Relaxed structures from a DFT study of Ir on Si's site in SiO2 (P3221)

They can include metastable forms and reference structures, such as a clean host or a free molecule. Learned potentials proposed many of the starting structures, and made any amorphous part.

A periodic cell (IrO96Si47, charge -1, net moment 2 μB), relaxed in HSE06:
144
Lattice="-12.2981 4.2602 0 -2.4596 -12.7805 0 7.3788 4.2602 10.8321" pbc="T T T"
Si -5.999 -10.543 0.021
Si -8.573 -6.247 0.015
Si -6.065 -2.009 0.008
Si -8.583 2.317 0
O -9.539 -1.742 0.648
O -12.008 2.421 0.627
O -7.114 2.573 0.623
O -4.541 -10.429 0.69
O -7.146 -6.008 0.724
O -2.165 -5.932 0.719
O -4.631 -1.76 0.692
O -4.644 -6.762 1.093
O -9.705 -6.649 1.079
O -12.12 -5.426 1.082
O -7.086 -2.512 1.148
O -4.632 1.816 1.137
O -11.99 -2.454 1.171
O -2.175 -2.503 1.168
O -9.538 1.765 1.181
O -2.1 -11.454 1.439
Si -6.07 -6.533 1.795
Si -1.141 -6.505 1.824
Si -3.624 -2.294 1.835
Si -8.531 -2.238 1.802
Si -11.004 1.995 1.809
Si -6.093 2.057 1.764
Si -3.552 -10.951 1.88
Si -11.078 -6.322 1.891
O -6.567 -7.928 2.427
O -1.699 -7.888 2.41
O -11.628 -7.768 2.381
O -4.11 -3.704 2.447
O -6.602 0.67 2.405
O -9.038 -3.613 2.465
O 0.802 -3.641 2.489
O -1.792 0.553 2.57
O -8.443 -1.106 2.948
O 1.334 -1.122 2.938
O -6.03 3.164 2.936
O -3.489 -9.732 2.959
O -5.967 -5.448 2.983
O -1.037 -5.437 3.031
O -3.609 -1.225 3.042
O -10.723 -5.479 3.23
Si -10.053 4.325 3.529
Si -2.584 -8.558 3.57
Si -7.531 -8.501 3.585
Si -5.034 -4.309 3.626
Si -0.127 -4.267 3.648
Si -7.492 0.026 3.587
Si -9.863 -4.224 3.709
Si -2.713 -0.066 3.712
O -3.516 -7.417 4.227
O -8.435 -7.326 4.21
O -5.952 -3.15 4.253
O -10.803 -3.078 4.332
O -1.096 -3.138 4.261
O -3.65 1.082 4.338
O 1.313 1.124 4.304
O -8.4 1.157 4.278
O -9.061 3.685 4.632
O -1.62 -9.119 4.738
O -6.528 -0.638 4.693
O -4.148 3.635 4.737
O -4.127 -4.943 4.801
O 0.807 -4.854 4.826
O -8.85 -4.774 4.841
O -1.802 -0.687 4.888
Si -8.532 2.356 5.349
Si -3.592 -6.334 5.415
Si -8.469 -6.236 5.402
Si -6.056 -2.01 5.391
Si -3.661 2.268 5.429
Si 1.305 2.281 5.417
Si 1.348 -6.222 5.483
Si -1.225 -2.072 5.465
O -7 -6.116 6.034
O -2.196 2.511 6.049
O -7.09 2.737 5.971
O -2.159 -6.049 6.094
O -4.624 -1.766 6.084
O 0.224 -1.792 6.097
O 2.762 2.5 6.058
O -9.536 -1.669 6.182
O -4.582 -6.922 6.546
O -7.099 -2.5 6.509
O 2.745 -2.383 6.507
O -7.057 6.07 6.535
O 0.31 -6.765 6.589
O -2.217 -2.658 6.593
O -4.68 1.848 6.6
O 0.287 1.852 6.59
Si -6.173 2.104 7.14
Si -6.036 -6.678 7.19
Si 1.306 -2.225 7.206
Si 3.789 2.017 7.197
Si -1.178 2.055 7.215
Si -1.131 -6.509 7.25
Si -8.491 -2.254 7.273
Si -3.652 -2.312 7.254
O -6.873 0.731 7.55
O 3.289 0.628 7.842
O -1.668 0.664 7.846
O -4.183 4.741 7.8
O -1.649 -7.877 7.917
O -9.059 -3.646 7.851
O -4.258 -3.64 7.918
O 0.857 -3.603 7.908
O 1.37 -1.086 8.343
O -5.946 -5.619 8.375
O -1.012 -5.376 8.392
O -3.457 -1.166 8.362
O -6.095 3.086 8.42
O 3.845 3.121 8.368
O -1.117 3.181 8.372
O 3.953 -5.454 8.47
Si -7.335 -0.007 8.916
Si 2.328 -8.528 9.023
Si -5.251 -4.316 9.014
Si -2.573 0.005 9.007
Si 2.361 -0.005 8.999
Si -5.106 4.211 9.016
Si -0.159 4.286 9.047
Si -0.066 -4.255 9.063
O -6.457 -3.351 9.431
O -5.99 -0.478 9.636
O 1.391 -7.401 9.687
O -1.027 -3.158 9.745
O -3.49 1.142 9.672
O 1.456 1.132 9.691
O -6.017 5.375 9.653
O -1.078 5.439 9.689
O 4.05 -3.244 9.785
O 3.302 -0.709 10.094
O -1.587 -0.607 10.123
O -4.279 -4.853 10.212
O 0.91 -4.889 10.183
O -4.148 3.617 10.165
O 0.765 3.617 10.189
O 5.693 3.6 10.183
Ir -6.101 -2.034 10.812
Si 3.827 -2.047 10.825
Si 6.21 2.225 10.825
Si -3.61 2.25 10.828

A periodic cell (IrO96Si47, charge +1), relaxed in HSE06:
144
Lattice="-12.2981 4.2602 0 -2.4596 -12.7805 0 7.3788 4.2602 10.8321" pbc="T T T"
Si -8.556 -6.26 0.007
Si -3.621 -6.239 0.019
Si -10.997 -2.013 0.001
Si -6.075 -2.015 -0.001
Si -8.522 2.23 0.033
O -4.541 -10.345 0.626
O -12.001 2.473 0.626
O -7.061 2.476 0.649
O -7.144 -6.003 0.725
O -2.172 -6.009 0.673
O -12.06 -5.726 0.728
O -9.55 -1.751 0.653
O -4.621 -1.792 0.653
O -9.652 -6.749 1.091
O -4.654 -6.734 1.145
O -12.004 -2.515 1.156
O -7.088 -2.507 1.151
O -2.164 -2.525 1.16
O -9.54 1.773 1.192
O -4.574 1.785 1.163
O -2.099 -10.994 1.484
Si -11.052 -6.456 1.821
Si -6.093 -6.513 1.833
Si -1.153 -6.537 1.81
Si -3.62 -2.293 1.812
Si -8.534 -2.249 1.803
Si -11.014 1.986 1.809
Si -6.042 1.99 1.804
Si -3.701 -10.768 1.928
O -1.694 -7.943 2.399
O -11.662 -7.837 2.363
O -9.054 -3.629 2.45
O -6.547 0.605 2.445
O -6.579 -7.916 2.453
O -4.125 -3.672 2.47
O 0.771 -3.653 2.455
O -1.714 0.616 2.522
O 1.312 -1.131 2.947
O -3.642 -9.602 3.018
O -1.057 -5.456 3.003
O -10.893 -5.397 3.019
O -5.994 -5.421 3.013
O -3.56 -1.173 2.974
O -8.445 -1.129 2.961
O -5.994 3.11 2.958
Si -7.525 -8.53 3.605
Si -2.612 -8.495 3.607
Si -5.067 -4.267 3.639
Si -0.139 -4.288 3.627
Si -9.945 -4.246 3.639
Si -7.502 0.006 3.602
Si -10.057 4.283 3.572
Si -2.656 -0.044 3.665
O -8.472 -7.39 4.23
O -3.483 -7.295 4.207
O -8.426 1.161 4.236
O -1.091 -3.158 4.268
O -10.849 -3.104 4.316
O -6.006 -3.112 4.253
O -3.583 1.105 4.297
O 1.321 1.138 4.27
O -9.065 3.666 4.678
O -1.693 -9.137 4.758
O -8.991 -4.877 4.772
O -4.161 -4.86 4.839
O 0.815 -4.874 4.789
O -1.71 -0.665 4.805
O -6.584 -0.616 4.776
O -4.133 3.632 4.766
Si -8.528 -6.283 5.4
Si -3.601 -6.25 5.423
Si -6.07 -1.998 5.412
Si -1.158 -2.042 5.428
Si -8.531 2.312 5.359
Si -3.63 2.256 5.429
Si 1.284 2.267 5.42
Si 1.326 -6.242 5.465
O -7.067 -6.09 6.05
O 2.747 2.506 6.045
O -7.08 2.632 5.99
O -2.176 -5.988 6.118
O -4.616 -1.773 6.069
O 0.298 -1.78 6.056
O -2.175 2.495 6.067
O -9.549 -1.702 6.181
O -4.608 -6.879 6.519
O 2.779 -2.446 6.538
O 0.29 -6.76 6.584
O -7.071 -2.493 6.581
O -2.153 -2.54 6.599
O -4.653 1.789 6.585
O 0.289 1.784 6.589
O -7.09 6.022 6.551
Si -6.061 -6.661 7.162
Si -3.605 -2.265 7.22
Si 1.324 -2.251 7.205
Si -1.169 2.006 7.229
Si 3.756 2.002 7.198
Si -6.124 2.073 7.155
Si -1.151 -6.509 7.251
Si -8.509 -2.279 7.263
O -6.754 0.681 7.687
O 3.237 0.623 7.841
O -4.16 4.768 7.82
O -1.683 -7.887 7.887
O -9.022 -3.668 7.882
O -4.142 -3.647 7.871
O 0.835 -3.638 7.867
O -1.69 0.616 7.85
O -5.92 -5.569 8.35
O -1.039 -5.397 8.414
O -3.546 -1.161 8.394
O 1.384 -1.142 8.373
O -6.064 3.089 8.404
O -1.095 3.12 8.393
O 3.837 3.113 8.367
O 3.962 -5.503 8.52
Si -7.53 0.082 8.941
Si 2.317 -8.548 9.026
Si -5.001 -4.429 8.955
Si -0.091 -4.255 9.036
Si -2.607 -0.004 9.021
Si 2.315 0.004 9.009
Si -5.093 4.219 9.021
Si -0.15 4.251 9.039
O -6.187 -3.371 9.53
O -6.001 5.392 9.645
O 1.402 -7.39 9.668
O -1.03 -3.132 9.701
O 3.844 -3.146 9.721
O -3.535 1.136 9.669
O 1.38 1.133 9.666
O -1.091 5.387 9.695
O -6.282 -0.385 9.975
O -4.127 -4.897 10.205
O 0.873 -4.878 10.178
O -1.66 -0.625 10.165
O 3.265 -0.62 10.157
O -4.161 3.619 10.187
O 0.792 3.631 10.19
O 5.705 3.618 10.195
Ir -6.258 -2.051 10.719
Si 1.345 -6.271 10.822
Si 6.215 2.225 10.826

A periodic cell (IrO96Si47, charge +1, net moment 2 μB), relaxed in HSE06:
144
Lattice="-12.2981 4.2602 0 -2.4596 -12.7805 0 7.3788 4.2602 10.8321" pbc="T T T"
Si -6.08 -10.534 0.01
Si -8.47 -6.326 0.05
Si -6.094 -2.001 0.01
O -2.164 -6.124 0.5
O -7 -6.052 0.637
O -4.634 -1.77 0.648
O -7.072 2.529 0.629
O -4.622 -10.29 0.678
O -11.861 -6.776 0.735
O -9.565 -1.797 0.657
O -11.987 2.575 0.663
O -12.039 -2.568 1.113
O -2.154 -2.452 1.142
O -9.53 1.784 1.122
O -4.573 -6.769 1.199
O -7.097 -2.504 1.168
O -4.626 1.74 1.157
O -9.342 -6.897 1.289
O -2.103 -10.692 1.506
Si -1.198 -6.529 1.73
Si -6.03 -6.526 1.842
Si -8.549 -2.268 1.818
Si -3.609 -2.245 1.797
Si -10.969 2.032 1.794
Si -6.081 2.01 1.797
Si -3.726 -10.673 1.938
Si -10.78 -6.793 1.968
O -1.737 -7.878 2.435
O -11.494 0.642 2.405
O -6.639 0.646 2.434
O -6.537 -7.899 2.512
O -9.074 -3.64 2.476
O -4.106 -3.624 2.458
O -1.66 0.672 2.502
O -10.926 -5.464 2.845
O -1.136 -5.342 2.815
O -8.731 4.687 2.792
O -5.972 -5.385 2.979
O -8.473 -1.136 2.962
O -3.522 -1.125 2.957
O 1.437 -1.116 2.957
O -5.969 3.12 2.955
O -3.689 -9.552 3.073
Si -0.164 -4.266 3.519
Si -7.502 -8.539 3.637
Si -2.635 -8.458 3.646
Si -10.05 -4.31 3.565
Si -5.05 -4.229 3.615
Si -7.544 0.008 3.604
Si -2.597 -0.008 3.641
Si -9.938 4.193 3.751
O -11.107 -3.251 4.159
O -5.999 -3.09 4.245
O -1.058 -3.116 4.2
O 1.439 1.16 4.234
O -8.459 -7.404 4.26
O -3.517 -7.294 4.292
O -8.494 1.128 4.273
O -3.544 1.107 4.303
O 0.729 -4.973 4.656
O -9.149 -4.932 4.75
O -1.689 -9.145 4.751
O -4.124 -4.813 4.801
O -6.576 -0.589 4.751
O -1.612 -0.622 4.755
O -4.156 3.596 4.823
O -9.211 3.545 5.023
Si 1.219 -6.362 5.293
Si -8.574 -6.282 5.41
Si -6.064 -1.969 5.401
Si -1.086 -2.013 5.372
Si 1.304 2.264 5.409
Si -3.612 -6.187 5.455
Si -8.568 2.159 5.509
Si -3.637 2.216 5.471
O -9.558 -1.967 5.794
O 0.373 -1.808 6.02
O -7.125 -6.003 6.057
O -2.167 -5.97 6.121
O -4.608 -1.755 6.064
O -7.098 2.416 6.1
O -2.192 2.443 6.133
O 2.744 2.52 6.08
O 0.288 -6.768 6.545
O -2.1 -2.49 6.526
O 0.287 1.737 6.543
O -4.642 -6.711 6.578
O -7.09 -2.431 6.561
O -4.643 1.697 6.624
O -7.104 5.985 6.571
O 2.779 -2.662 6.683
Si -8.61 -2.244 7.056
Si -6.108 -6.502 7.2
Si -1.148 -6.538 7.234
Si -3.55 -2.273 7.163
Si 1.309 -2.297 7.244
Si 3.754 2.01 7.23
Si -6.086 1.979 7.27
Si -1.14 1.958 7.254
O -4.003 -3.724 7.732
O -1.669 -7.936 7.84
O -9.031 -3.566 7.865
O 0.721 -3.647 7.879
O -1.6 0.569 7.936
O 3.228 0.651 7.905
O -4.131 4.906 7.875
O 3.543 -5.207 8.012
O -6.62 0.63 7.996
O -6.021 -5.348 8.342
O -1.056 -5.474 8.442
O -3.478 -1.214 8.38
O 1.377 -1.139 8.366
O -6.014 3.149 8.371
O -1.059 3.086 8.402
O 3.874 3.149 8.365
Si -4.941 -4.308 8.886
Si 4.441 -4.191 8.851
Si 2.345 -8.494 9.007
Si 2.274 0.019 9.037
Si -0.131 4.243 9.02
Si -5.055 4.258 9.029
Si -0.152 -4.296 9.057
Si -2.562 -0.07 9.059
O -5.75 -2.901 9.319
O 3.605 -3.032 9.564
O -1.062 5.404 9.641
O 1.405 -7.377 9.68
O -1.096 -3.171 9.713
O -3.535 1.053 9.684
O 1.322 1.153 9.667
O -5.956 5.402 9.706
O 4.999 -5.125 10.083
O -4.131 -4.891 10.129
O 5.766 3.668 10.147
O 0.815 -4.88 10.21
O 3.185 -0.573 10.235
O -4.119 3.58 10.152
O 0.789 3.653 10.205
O -1.712 -0.71 10.277
Ir -6.062 -1.976 10.829
Si 3.701 -1.984 10.799
Si -3.621 2.204 10.816
Si 6.249 2.29 10.83
Si -1.134 6.513 10.802

A periodic cell (IrO96Si47, net moment 1 μB), relaxed in HSE06:
144
Lattice="-12.2981 4.2602 0 -2.4596 -12.7805 0 7.3788 4.2602 10.8321" pbc="T T T"
Ir -13.551 -6.409 0.003
Si -8.574 -6.259 0.011
Si -11.014 -2.039 0.003
Si -8.561 2.304 0.003
O -9.562 -1.773 0.649
O -12.005 2.488 0.639
O -7.097 2.56 0.624
O -4.543 -10.349 0.66
O -7.155 -6.009 0.724
O -2.177 -5.994 0.684
O -4.64 -1.762 0.676
O -12.124 -5.619 0.983
O -4.659 -6.765 1.107
O -9.682 -6.721 1.086
O -7.098 -2.518 1.134
O -4.613 1.824 1.131
O -12.013 -2.516 1.171
O -2.176 -2.473 1.158
O -9.542 1.793 1.176
O -2.112 -11.137 1.577
Si -6.085 -6.527 1.809
Si -1.166 -6.539 1.815
Si -8.539 -2.254 1.797
Si -3.63 -2.28 1.821
Si -11.008 2 1.81
Si -6.078 2.044 1.768
Si -3.674 -10.807 1.942
Si -11.05 -6.426 1.891
O -6.58 -7.919 2.446
O -1.723 -7.922 2.423
O -11.622 -7.843 2.406
O -4.108 -3.686 2.444
O -11.512 0.609 2.444
O -6.589 0.653 2.397
O -9.047 -3.628 2.464
O -1.804 0.611 2.528
O -8.438 -1.119 2.941
O -6.021 3.144 2.944
O -3.648 -9.627 3.034
O -5.97 -5.434 2.987
O -1.065 -5.44 2.994
O -3.599 -1.198 3.019
O 1.323 -1.134 2.962
O -10.784 -5.47 3.158
Si -7.538 -8.51 3.599
Si -2.63 -8.514 3.615
Si -5.046 -4.282 3.617
Si -0.141 -4.276 3.609
Si -7.49 0.017 3.577
Si -10.047 4.284 3.586
Si -9.902 -4.239 3.683
Si -2.702 -0.045 3.689
O -8.465 -7.349 4.219
O -3.509 -7.331 4.244
O -5.98 -3.121 4.221
O -1.085 -3.128 4.229
O -10.858 -3.108 4.305
O -8.413 1.147 4.255
O -3.633 1.092 4.336
O 1.331 1.12 4.314
O -6.529 -0.617 4.707
O -9.064 3.655 4.693
O -1.685 -9.142 4.758
O -4.147 -4.877 4.82
O 0.792 -4.871 4.782
O -8.914 -4.809 4.824
O -1.728 -0.652 4.816
O -4.157 3.635 4.76
Si -8.504 -6.254 5.405
Si -3.601 -6.259 5.438
Si 1.316 -6.239 5.447
Si -6.056 -2.001 5.378
Si -1.158 -2.033 5.41
Si -8.52 2.306 5.37
Si -3.649 2.269 5.439
Si 1.285 2.271 5.437
O -7.037 -6.115 6.041
O 0.303 -1.776 6.029
O -7.07 2.653 5.986
O -2.166 -5.991 6.111
O -4.612 -1.795 6.064
O -9.552 -1.702 6.125
O -2.182 2.511 6.053
O 2.741 2.522 6.074
O -7.097 -2.489 6.503
O 2.78 -2.446 6.542
O -7.082 6.053 6.543
O -4.592 -6.862 6.561
O 0.292 -6.759 6.578
O -2.141 -2.562 6.569
O -4.648 1.83 6.622
O 0.28 1.81 6.609
Si -6.054 -6.647 7.191
Si -1.145 -6.504 7.25
Si -8.514 -2.265 7.224
Si -3.595 -2.308 7.206
Si 1.32 -2.24 7.19
Si -1.186 2.033 7.23
Si 3.768 2.018 7.207
Si -6.138 2.078 7.168
O -6.776 0.688 7.644
O -9.043 -3.658 7.836
O -4.085 -3.719 7.82
O 3.265 0.629 7.844
O -4.156 4.777 7.845
O -1.679 -7.881 7.891
O 0.815 -3.613 7.862
O -1.705 0.645 7.853
O 1.37 -1.109 8.338
O -5.964 -5.538 8.352
O 3.898 -5.466 8.435
O -1.024 -5.397 8.415
O -3.503 -1.197 8.371
O -6.086 3.106 8.411
O 3.848 3.119 8.384
O -1.124 3.159 8.386
Si -5.082 -4.334 8.92
Si -7.439 -0.011 8.932
Si 2.335 -8.523 9.012
Si -0.085 -4.248 9.04
Si -2.612 -0.017 9.011
Si 2.335 -0.006 8.998
Si -5.1 4.219 9.033
Si -0.166 4.279 9.038
O -6.159 -3.155 9.28
O 1.416 -7.379 9.674
O 3.94 -3.223 9.741
O -1.039 -3.144 9.717
O -3.548 1.11 9.674
O 1.422 1.132 9.676
O -6.001 5.392 9.668
O -1.086 5.438 9.682
O -6.187 -0.539 9.814
O 3.275 -0.687 10.114
O -1.644 -0.622 10.147
O 0.9 -4.862 10.166
O -4.232 -4.845 10.197
O -4.169 3.597 10.188
O 0.766 3.626 10.182
O 5.735 3.638 10.168
Si 1.365 -6.253 10.827
Si 3.784 -2.04 10.821
Si 1.3 2.251 10.828
Si 6.218 2.251 10.825

A periodic cell (IrO96Si47, charge -1, net moment 2 μB), relaxed in HSE06:
144
Lattice="-12.2981 4.2602 0 -2.4596 -12.7805 0 7.3788 4.2602 10.8321" pbc="T T T"
Ir -13.472 -6.276 0.003
Si -6.103 -2.001 0.013
Si -6.036 -10.528 0.059
Si -8.489 -6.347 0.104
O -2.18 -6.121 0.481
O -11.706 -6.76 0.564
O -6.989 -6.059 0.625
O -9.583 -1.823 0.647
O -7.096 2.581 0.606
O -4.654 -1.767 0.669
O -11.986 2.562 0.686
O -4.638 -10.308 0.789
O -4.577 -6.82 1.15
O -12.056 -2.565 1.106
O -2.161 -2.431 1.116
O -4.671 1.729 1.123
O -9.52 1.812 1.113
O -7.115 -2.522 1.155
O -9.294 -6.851 1.404
O -2.054 -10.616 1.725
Si -1.224 -6.537 1.715
Si -6.016 -6.551 1.817
Si -8.568 -2.292 1.807
Si -3.599 -2.23 1.797
Si -10.949 2.038 1.802
Si -6.113 2.028 1.762
Si -10.844 -6.769 1.883
Si -3.621 -10.629 2.003
O -11.442 0.622 2.396
O -6.688 0.66 2.387
O -6.55 -7.897 2.519
O -1.772 -7.834 2.476
O -9.09 -3.658 2.47
O -4.065 -3.624 2.45
O -1.641 0.707 2.562
O -10.979 -5.462 2.836
O -1.138 -5.309 2.765
O -8.763 4.724 2.776
O -5.917 -5.405 2.949
O -8.474 -1.157 2.948
O -5.974 3.108 2.948
O -3.506 -1.113 2.954
O 1.449 -1.144 2.994
O -3.81 -9.497 3.157
Si -10.083 -4.34 3.544
Si -0.155 -4.262 3.486
Si -7.511 -8.551 3.638
Si -5.017 -4.24 3.595
Si -7.541 -0.008 3.578
Si -2.587 0.015 3.649
Si -2.669 -8.471 3.656
Si -9.92 4.195 3.75
O -1.024 -3.079 4.14
O -11.104 -3.252 4.16
O -5.984 -3.102 4.19
O -8.47 -7.439 4.29
O -3.486 -7.274 4.344
O -8.495 1.084 4.278
O -3.577 1.081 4.334
O 1.437 1.1 4.327
O -1.697 -9.166 4.745
O -9.163 -4.953 4.724
O 0.69 -4.985 4.65
O -6.53 -0.604 4.687
O -4.105 -4.802 4.799
O -1.634 -0.619 4.784
O -4.168 3.578 4.824
O -9.149 3.526 4.994
Si 1.207 -6.365 5.291
Si -8.579 -6.287 5.405
Si -6.052 -1.991 5.361
Si -1.092 -2.018 5.353
Si 1.298 2.262 5.427
Si -3.603 -6.166 5.488
Si -8.568 2.126 5.506
Si -3.647 2.205 5.485
O -9.584 -1.933 5.801
O -7.126 -6.004 6.035
O -4.609 -1.806 6.048
O 0.354 -1.81 6.027
O -7.106 2.34 6.126
O 2.734 2.544 6.107
O -2.166 -5.936 6.17
O -2.201 2.427 6.151
O 0.275 -6.78 6.54
O -2.103 -2.56 6.466
O -7.125 -2.459 6.458
O -4.652 -6.698 6.586
O 2.737 -2.678 6.648
O 0.288 1.765 6.585
O -7.106 6.011 6.586
O -4.641 1.701 6.652
Si -8.6 -2.217 7.045
Si -3.547 -2.354 7.143
Si -6.114 -6.462 7.209
Si 1.295 -2.294 7.247
Si 3.754 2.039 7.247
Si -1.144 -6.534 7.259
Si -6.09 1.936 7.309
Si -1.149 1.96 7.278
O -3.932 -3.83 7.666
O -9.044 -3.549 7.833
O -1.675 -7.936 7.85
O 0.694 -3.618 7.92
O 3.246 0.674 7.928
O -4.139 4.93 7.869
O 3.601 -5.18 7.98
O -1.581 0.574 7.972
O -6.566 0.601 8.064
O -6.048 -5.305 8.318
O -3.406 -1.254 8.313
O 1.384 -1.112 8.342
O -1.081 3.101 8.416
O -6.028 3.165 8.352
O 3.876 3.179 8.379
O -1.008 -5.502 8.486
Si -4.992 -4.187 8.847
Si 4.489 -4.239 8.944
Si 2.373 -8.466 9.006
Si 2.281 0.026 9.043
Si -5.05 4.253 9.013
Si -0.144 4.252 9.031
Si -0.138 -4.303 9.11
O -5.726 -2.798 9.107
Si -2.561 -0.117 9.058
O 3.611 -2.965 9.455
O 1.45 -7.357 9.707
O -3.538 1.008 9.679
O 1.325 1.164 9.661
O -5.94 5.387 9.722
O -1.065 5.409 9.652
O -1.112 -3.221 9.789
O -4.183 -4.889 10.062
O -4.109 3.542 10.111
O 5.799 3.661 10.116
O 0.863 -4.873 10.238
O 0.779 3.652 10.21
O 4.869 -5.033 10.252
O -1.7 -0.738 10.278
O 3.161 -0.57 10.257
Si 3.696 -2.013 10.752
Si -3.638 2.165 10.798
Si 6.268 2.298 10.822
Si -1.162 6.573 10.765

A periodic cell (IrO96Si47, charge -1, net moment 2 μB), relaxed in HSE06:
144
Lattice="-12.2981 4.2602 0 -2.4596 -12.7805 0 7.3788 4.2602 10.8321" pbc="T T T"
Si -6 -10.54 0.019
Si -8.574 -6.244 0.013
Si -6.066 -2.006 0.006
O -9.539 -1.739 0.646
O -12.009 2.424 0.625
O -7.114 2.576 0.621
O -4.542 -10.426 0.688
O -7.146 -6.006 0.721
O -2.165 -5.929 0.717
O -4.632 -1.757 0.691
O -4.644 -6.759 1.092
O -9.704 -6.646 1.078
O -12.119 -5.423 1.079
O -7.087 -2.509 1.146
O -4.633 1.818 1.135
O -11.99 -2.451 1.169
O -2.176 -2.501 1.166
O -9.539 1.768 1.179
O -2.101 -11.451 1.437
Si -6.07 -6.531 1.793
Si -1.141 -6.502 1.822
Si -3.625 -2.291 1.833
Si -8.532 -2.235 1.8
Si -11.005 1.998 1.807
Si -6.094 2.06 1.762
Si -3.553 -10.948 1.878
Si -11.078 -6.319 1.889
O -6.567 -7.925 2.425
O -1.7 -7.885 2.408
O -11.629 -7.765 2.379
O -4.11 -3.701 2.445
O -6.603 0.673 2.403
O -9.039 -3.61 2.463
O 0.802 -3.639 2.487
O -1.792 0.556 2.568
O -8.444 -1.103 2.946
O 1.333 -1.12 2.936
O -6.031 3.167 2.934
O -3.49 -9.729 2.957
O -5.968 -5.445 2.981
O -1.038 -5.434 3.029
O -3.609 -1.222 3.041
O -10.724 -5.476 3.228
Si -10.054 4.328 3.527
Si -2.585 -8.555 3.568
Si -7.531 -8.498 3.583
Si -5.035 -4.307 3.624
Si -0.127 -4.264 3.646
Si -7.493 0.029 3.585
Si -9.863 -4.221 3.707
Si -2.713 -0.063 3.71
O -3.516 -7.414 4.225
O -8.436 -7.323 4.208
O -10.803 -3.075 4.33
O -5.953 -3.147 4.251
O -1.097 -3.135 4.26
O -3.651 1.085 4.336
O 1.313 1.126 4.302
O -8.401 1.159 4.276
O -9.061 3.688 4.63
O -1.621 -9.116 4.736
O -6.529 -0.635 4.691
O -4.149 3.638 4.735
O -4.128 -4.94 4.799
O 0.806 -4.851 4.824
O -8.851 -4.771 4.839
O -1.802 -0.684 4.886
Si -8.533 2.359 5.347
Si -3.593 -6.331 5.413
Si -8.469 -6.233 5.4
Si -6.057 -2.007 5.389
Si -3.662 2.271 5.427
Si 1.304 2.283 5.415
Si 1.348 -6.219 5.481
Si -1.226 -2.069 5.463
O -7.001 -6.113 6.032
O -2.196 2.513 6.047
O -7.09 2.74 5.969
O -2.16 -6.046 6.092
O -4.625 -1.763 6.082
O 0.224 -1.789 6.096
O 2.761 2.503 6.056
O -9.537 -1.666 6.18
O -4.583 -6.919 6.544
O -7.1 -2.497 6.507
O 2.744 -2.38 6.505
O -7.057 6.073 6.533
O 0.309 -6.763 6.587
O -2.218 -2.656 6.591
O -4.68 1.851 6.598
O 0.286 1.855 6.588
Si -6.173 2.107 7.138
Si -6.037 -6.675 7.188
Si -1.132 -6.506 7.248
Si 1.305 -2.222 7.204
Si 3.789 2.019 7.195
Si -1.179 2.057 7.214
Si -8.492 -2.251 7.271
Si -3.653 -2.309 7.253
O -6.874 0.734 7.548
O -9.06 -3.643 7.849
O 3.289 0.631 7.84
O -1.668 0.667 7.844
O -4.183 4.744 7.798
O -1.65 -7.874 7.915
O -4.259 -3.637 7.916
O 0.856 -3.6 7.906
O 1.369 -1.083 8.341
O -5.947 -5.616 8.373
O -1.013 -5.373 8.39
O -3.458 -1.163 8.361
O -6.096 3.089 8.418
O 3.844 3.124 8.366
O -1.118 3.183 8.37
O 3.953 -5.452 8.468
Si -7.335 -0.004 8.915
Si 2.327 -8.525 9.022
Si -5.252 -4.313 9.012
Si -2.574 0.007 9.006
Si 2.36 -0.002 8.997
Si -5.107 4.213 9.014
Si -0.159 4.289 9.045
Si -0.067 -4.252 9.062
O -6.458 -3.348 9.429
O -5.991 -0.476 9.634
O 1.39 -7.398 9.685
O -1.028 -3.155 9.743
O -3.491 1.145 9.67
O 1.456 1.134 9.69
O -6.018 5.378 9.651
O -1.079 5.442 9.687
O 4.049 -3.242 9.784
O 3.302 -0.707 10.092
O -1.588 -0.604 10.121
O -4.28 -4.85 10.21
O 0.91 -4.887 10.181
O -4.149 3.619 10.163
O 0.765 3.619 10.187
O 5.692 3.603 10.181
Ir -6.101 -2.032 10.81
Si 3.827 -2.044 10.823
Si 6.21 2.228 10.823
Si -3.611 2.253 10.826
Si -1.205 6.58 10.831
